Relaxed crystal structures

NaNbO3 (C2/c), relaxed in r2SCAN:
{"group": "C2/c", "cell": {"a": 12.171, "b": 8.421, "c": 5.892, "beta": 109.94}, "sites": [["Na", "4e", 0, 0.9181, 0.25], ["Na", "4e", 0, 0.317, 0.25], ["Nb", "8f", 0.2563, 0.1063, 0.1878], ["O", "8f", 0.105, 0.1219, 0.1552], ["O", "8f", 0.315, 0.3084, 0.2123], ["O", "8f", 0.3338, -0.0377, 0.019]]}

NaNbO3 (P-1), relaxed in r2SCAN:
{"group": "P-1", "cell": {"a": 8.238, "b": 8.217, "c": 7.332, "alpha": 92.54, "beta": 92.67, "gamma": 91.63}, "sites": [["Na", "2i", 0.1869, 0.3802, 0.7226], ["Na", "2i", 0.2807, 0.9786, 0.7461], ["Na", "2i", 0.4541, 0.7016, 0.4946], ["Nb", "2i", 0.2212, 0.3821, 0.2365], ["Nb", "2i", 0.1458, 0.9298, 0.2429], ["Nb", "2i", 0.4473, 0.7018, 0.017], ["O", "2i", 0.5688, 0.7737, 0.2142], ["O", "2i", 0.5212, 0.7715, 0.8031], ["O", "2i", 0.3137, 0.447, 0.4563], ["O", "2i", 0.2483, 0.8765, 0.4514], ["O", "2i", -0.0432, 0.5072, 0.7779], ["O", "2i", 0.0615, 0.1376, 0.7613], ["O", "2i", 0.3464, 0.4804, 0.0337], ["O", "2i", 0.2583, 0.8326, 0.0359], ["O", "2i", 0.1395, 0.1597, 0.2325]]}

NaNbO3 (Pbcm), relaxed in r2SCAN:
{"group": "Pbcm", "cell": {"a": 5.603, "b": 8.071, "c": 6.257}, "sites": [["Na", "4d", 0.987, 0.3783, 0.25], ["Nb", "4d", 0.5043, 0.1593, 0.25], ["O", "4d", 0.187, 0.1311, 0.25], ["O", "4d", 0.6166, 0.9485, 0.25], ["O", "4c", 0.6663, 0.25, 0]]}

NaNbO3 (Cmcm), relaxed in r2SCAN:
{"group": "Cmcm", "cell": {"a": 3.026, "b": 10.388, "c": 7.48}, "sites": [["Na", "4c", 0, 0.2605, 0.25], ["Nb", "4a", 0, 0, 0], ["O", "4c", 0, 0.9378, 0.25], ["O", "8f", 0, 0.6198, 0.0543]]}

NaNbO3 (I4/m), relaxed in r2SCAN:
{"group": "I4/m", "cell": {"a": 14.196, "c": 3.134}, "sites": [["Na", "8h", 0.1773, 0.5596, 0], ["Nb", "8h", 0.228, 0.146, 0], ["O", "8h", 0.3171, 0.0552, 0], ["O", "8h", 0.1875, 0.2872, 0], ["O", "8h", 0.3458, 0.3844, 0]]}

NaNbO3 (I41), relaxed in r2SCAN:
{"group": "I4_1", "cell": {"a": 8.192, "c": 9.59}, "sites": [["Na", "8b", 0.3849, 0.1538, 0.015], ["Nb", "8b", 0.1142, 0.8433, 1.0097], ["O", "8b", 0.1157, 0.1053, 0.022], ["O", "8b", 0.3524, 0.8751, 0.9715], ["O", "8b", 0.1463, 0.6182, 0.0509]]}

NaNbO3 (P63/mmc), relaxed in r2SCAN:
{"group": "P6_3/mmc", "cell": {"a": 3.543, "c": 12.679}, "sites": [["Na", "2a", 0, 0, 0], ["Nb", "2c", "1/3", "2/3", 0.25], ["O", "2b", 0, 0, 0.25], ["O", "4f", "1/3", "2/3", 0.1046]]}

NaNbO3 (I-42d), relaxed in r2SCAN:
{"group": "I-42d", "cell": {"a": 7.344, "c": 10.515}, "sites": [["Na", "8d", 0.0247, 0.25, 0.125], ["Nb", "8d", 0.525, 0.25, 0.125], ["O", "8c", 0, 0, 0.3081], ["O", "16e", 0.1994, 0.6933, 0.7511]]}

NaNbO3 (P63/mmc), relaxed in r2SCAN:
{"group": "P6_3/mmc", "cell": {"a": 5.712, "c": 9.692}, "sites": [["Na", "2a", 0, 0, 0], ["Na", "2c", "1/3", "2/3", 0.25], ["Nb", "4f", "1/3", "2/3", 0.6094], ["O", "6g", 0.5, 0, 0], ["O", "6h", 0.8154, 0.6308, 0.25]]}
